Relaxed structures: Fd-3m Bi2Ir2O7(111) on Fm-3m Cu(111)

1 cell of Bi2Ir2O7(111) on 9 of Cu(111), with [1-10] along [10-1]; the film is strained by +3.9% and +3.9% in the plane and −2.9% along its normal. The learned potential PET-MAD placed the film on the substrate, for up to three pairs of terminations. DFT then relaxed up to 6 Å on each side of the interface, with the rest of the substrate held and the rest of the film rigid, and the same atoms of each slab alone.

The interface (8 Bi, 54 Cu, 8 Ir and 28 O atoms), relaxed in r2SCAN+rVV10:
98
Lattice="7.5718 0 0 -3.7859 6.5574 0 0 0 35.84" pbc="T T F"
Cu 1.262 0.724 6.852
Cu 3.786 0.724 6.852
Cu 6.31 0.724 6.852
Cu 0.001 2.909 6.852
Cu 2.524 2.909 6.852
Cu 5.048 2.909 6.852
Cu -1.261 5.095 6.852
Cu 1.262 5.095 6.852
Cu 3.786 5.095 6.852
Cu 0 1.452 8.88
Cu 2.524 1.452 8.88
Cu 5.048 1.452 8.88
Cu -1.262 3.638 8.88
Cu 1.262 3.638 8.88
Cu 3.786 3.638 8.88
Cu -2.524 5.824 8.88
Cu 0 5.824 8.88
Cu 2.524 5.824 8.88
Cu 0.005 0.002 10.912
Cu 2.529 0.002 10.912
Cu 5.053 0.002 10.912
Cu -1.257 2.188 10.912
Cu 1.267 2.188 10.912
Cu 3.791 2.188 10.912
Cu -2.519 4.374 10.912
Cu 0.005 4.374 10.912
Cu 2.529 4.374 10.912
Cu 1.27 0.725 12.946
Cu 0 2.938 12.948
Cu 3.795 0.726 12.967
Cu 6.306 0.73 12.95
Cu 2.524 2.927 12.956
Cu 5.052 2.926 12.977
Cu -1.251 5.114 12.987
Cu 1.258 5.131 12.963
Cu 3.788 5.108 12.978
Cu -0.021 1.475 14.918
Cu 2.55 1.448 14.961
Cu 5.049 1.454 15.015
Cu 3.762 3.649 15.032
Cu 1.242 3.745 14.97
Cu -2.525 5.827 15.037
Cu 2.5 5.852 15.034
Cu -1.271 3.676 15.055
Cu -0.009 5.862 15.14
Cu 1.266 2.269 16.758
Cu -0.034 0.079 16.956
Cu 6.308 2.178 17.015
Cu 2.447 0.064 17.124
Cu 3.822 2.137 17.054
Cu 4.984 4.348 17.118
Cu 2.533 4.437 17.107
Cu -0.063 4.422 17.176
Cu 5.062 0.017 17.298
O 3.744 4.037 18.905
O 1.56 0.149 19.032
O -0.586 3.996 19.097
Bi 1.368 2.515 19.302
Ir 5.319 2.738 19.324
Ir -0.288 6.013 19.397
Ir 3.384 5.989 19.365
O -0.717 1.428 19.841
O 3.777 1.465 19.82
O 1.555 5.322 19.897
O 5.317 3.157 21.297
O 3.817 5.861 21.317
O 1.535 2.717 21.427
O -0.654 5.837 21.351
Bi 3.542 1.787 22.21
Ir -2.228 4.944 22.237
Bi 1.422 4.934 22.228
Bi -0.287 1.526 22.292
O 5.335 0.541 22.808
O 1.551 0.15 23.201
O -0.716 4.036 23.201
O 3.807 4.058 23.192
O 0.009 1.853 24.675
O 3.1 1.865 24.681
O 1.534 4.538 24.684
Ir 1.554 0.566 25.129
Ir -0.348 3.837 25.129
Ir 3.435 3.852 25.132
Bi 5.304 0.554 25.231
O 5.311 3.152 25.623
O -0.683 5.817 25.617
O 3.797 5.842 25.619
O 1.485 1.006 27.041
O 3.079 3.582 27.047
O 0.067 3.673 27.04
O 5.328 0.554 27.409
Ir 1.543 2.745 28.101
Bi 4.948 2.812 28.076
Bi -0.206 5.66 28.098
Bi 3.681 6.325 28.071
O -2.241 4.928 28.624
O 0.131 1.83 28.983
O 3.038 1.987 28.987
O 1.441 4.418 29.003

The strained slab of Fd-3m Bi2Ir2O7(111) alone (8 Bi, 8 Ir and 28 O atoms), relaxed in r2SCAN+rVV10:
44
Lattice="7.5718 0 0 -3.7859 6.5574 0 0 0 23.04" pbc="T T F"
O 1.541 0.128 6.592
O -0.742 4.096 6.604
O 3.845 4.093 6.594
Bi 1.26 2.857 6.718
Ir 5.308 2.852 7.015
Ir -0.425 6.038 7.019
Ir 3.544 5.979 6.998
O -0.651 1.514 7.302
O 1.525 5.314 7.333
O 3.772 1.487 7.394
O 1.486 2.794 8.79
O 5.319 3.131 8.909
O -0.667 5.876 8.911
O 3.733 5.873 8.9
Bi 3.416 1.675 9.702
Bi -0.36 1.699 9.813
Ir -2.257 4.962 9.787
Bi 1.564 4.964 9.758
O 5.301 0.598 10.287
O 1.545 0.194 10.714
O -0.729 4.033 10.719
O 3.747 4.108 10.717
O -0.012 1.882 12.197
O 3.079 1.894 12.203
O 1.513 4.567 12.205
Ir 1.533 0.596 12.651
Ir -0.369 3.867 12.651
Ir 3.414 3.881 12.654
Bi 5.282 0.583 12.753
O 5.29 3.181 13.145
O -0.705 5.847 13.139
O 3.776 5.872 13.141
O 1.464 1.036 14.563
O 3.058 3.611 14.569
O 0.046 3.702 14.562
O 5.307 0.583 14.931
Ir 1.522 2.775 15.623
Bi 4.927 2.841 15.598
Bi -0.227 5.689 15.62
Bi 3.66 6.355 15.592
O -2.263 4.957 16.146
O 0.11 1.859 16.505
O 3.017 2.016 16.509
O 1.42 4.447 16.525

The interface (8 Bi, 54 Cu, 8 Ir and 28 O atoms), relaxed in r2SCAN+rVV10:
98
Lattice="7.5718 0 0 -3.7859 6.5574 0 0 0 35.84" pbc="T T F"
Cu 1.262 0.724 6.965
Cu 3.786 0.724 6.965
Cu 6.31 0.724 6.965
Cu 0.001 2.909 6.965
Cu 2.524 2.909 6.965
Cu 5.048 2.909 6.965
Cu -1.261 5.095 6.965
Cu 1.262 5.095 6.965
Cu 3.786 5.095 6.965
Cu 0 1.452 8.993
Cu 2.524 1.452 8.993
Cu 5.048 1.452 8.993
Cu -1.262 3.638 8.993
Cu 1.262 3.638 8.993
Cu 3.786 3.638 8.993
Cu -2.524 5.824 8.993
Cu 0 5.824 8.993
Cu 2.524 5.824 8.993
Cu 0.005 0.002 11.025
Cu 2.529 0.002 11.025
Cu 5.053 0.002 11.025
Cu -1.257 2.188 11.025
Cu 1.267 2.188 11.025
Cu 3.791 2.188 11.025
Cu -2.519 4.374 11.025
Cu 0.005 4.374 11.025
Cu 2.529 4.374 11.025
Cu 1.272 0.728 13.06
Cu 3.796 0.719 13.073
Cu 6.319 0.73 13.062
Cu 0.008 2.923 13.097
Cu 2.525 2.918 13.072
Cu 5.065 2.919 13.072
Cu -1.246 5.097 13.098
Cu 1.264 5.095 13.096
Cu 3.794 5.1 13.059
Cu 0.013 1.462 15.115
Cu 2.516 1.452 15.089
Cu 5.066 1.452 15.09
Cu 3.792 3.66 15.088
Cu -2.522 5.825 15.115
Cu 2.526 5.836 15.111
Cu -1.261 3.65 15.192
Cu 1.264 3.639 15.189
Cu 0.011 5.831 15.19
Cu 3.789 2.19 17.029
Cu 0.003 0.006 17.081
Cu 2.527 4.377 17.143
Cu 2.526 0.005 17.152
Cu 5.037 0.023 17.203
Cu -1.259 2.188 17.159
Cu 1.292 2.192 17.202
Cu 5.036 4.351 17.204
Cu -0.002 4.375 17.27
O 1.506 0.827 18.735
O 6.114 0.88 18.728
O 3.762 4.843 18.741
O -0.02 4.374 19.288
Ir 0.007 0 19.801
Bi 1.952 3.488 19.897
Bi -0.185 6.508 19.948
Bi -1.748 3.145 19.985
O 3.752 2.195 20.578
O -0.007 1.808 20.763
O 2.233 5.642 20.758
O -2.204 5.664 20.764
O -1.522 3.478 22.27
O 1.563 3.484 22.275
O -0.002 6.156 22.265
Ir 0.012 2.17 22.731
Ir -1.895 5.467 22.731
Ir 1.917 5.477 22.729
Bi 3.656 2.198 22.756
O 1.563 0.896 23.128
O 6.055 0.884 23.181
O 3.786 4.774 23.158
O -0.006 2.569 24.686
O -1.551 5.266 24.685
O 1.571 5.285 24.684
O 3.77 2.168 25.104
Bi 5.716 1.074 25.575
Ir 0.012 4.376 25.63
Bi 3.805 4.389 25.642
Bi 1.881 1.074 25.69
O -1.551 3.468 26.532
O 1.597 3.47 26.517
O 0.02 6.192 26.521
O 3.735 6.534 26.633
O 2.246 1.288 28.029
O 5.412 1.255 28.135
O 3.806 4.038 28.098
Ir 1.856 3.279 28.408
Ir -1.754 3.361 28.439
Ir -0.027 6.487 28.419
Bi 3.432 6.47 28.719
O 0.028 2.648 28.844
O 1.53 5.247 28.8
O -1.439 5.223 28.893

The strained slab of Fd-3m Bi2Ir2O7(111) alone (8 Bi, 8 Ir and 28 O atoms), relaxed in r2SCAN+rVV10:
44
Lattice="7.5718 0 0 -3.7859 6.5574 0 0 0 23.04" pbc="T T F"
O 1.497 0.723 6.496
O 6.183 0.918 6.532
O 3.696 4.898 6.483
O -0.033 4.388 6.93
Ir 7.566 0.006 7.429
Bi 2.06 3.661 7.367
Bi -0.403 6.501 7.441
Bi -1.631 3.006 7.516
O 3.719 2.227 8.181
O -0.009 1.763 8.465
O 2.317 5.617 8.469
O -2.246 5.704 8.467
O -1.507 3.471 9.902
O 1.567 3.483 9.916
O -0.011 6.147 9.898
Bi 3.632 2.199 10.309
Ir 0.018 2.176 10.387
Ir -1.887 5.454 10.383
Ir 1.909 5.466 10.382
O 1.551 0.877 10.792
O 6.08 0.872 10.846
O 3.777 4.784 10.824
O -0.012 2.568 12.329
O -1.557 5.265 12.328
O 1.565 5.285 12.327
O 3.764 2.168 12.748
Bi 5.709 1.074 13.218
Bi 1.875 1.074 13.334
Ir 0.006 4.375 13.273
Bi 3.798 4.389 13.286
O -1.557 3.468 14.175
O 1.59 3.47 14.16
O 0.014 6.191 14.165
O 3.728 6.533 14.276
O 2.24 1.288 15.673
O 3.799 4.037 15.741
O 5.405 1.255 15.778
Ir 1.85 3.278 16.052
Ir -1.76 3.36 16.083
Ir -0.034 6.487 16.062
O 1.524 5.246 16.444
Bi 3.426 6.47 16.362
O 0.022 2.647 16.488
O -1.445 5.223 16.536
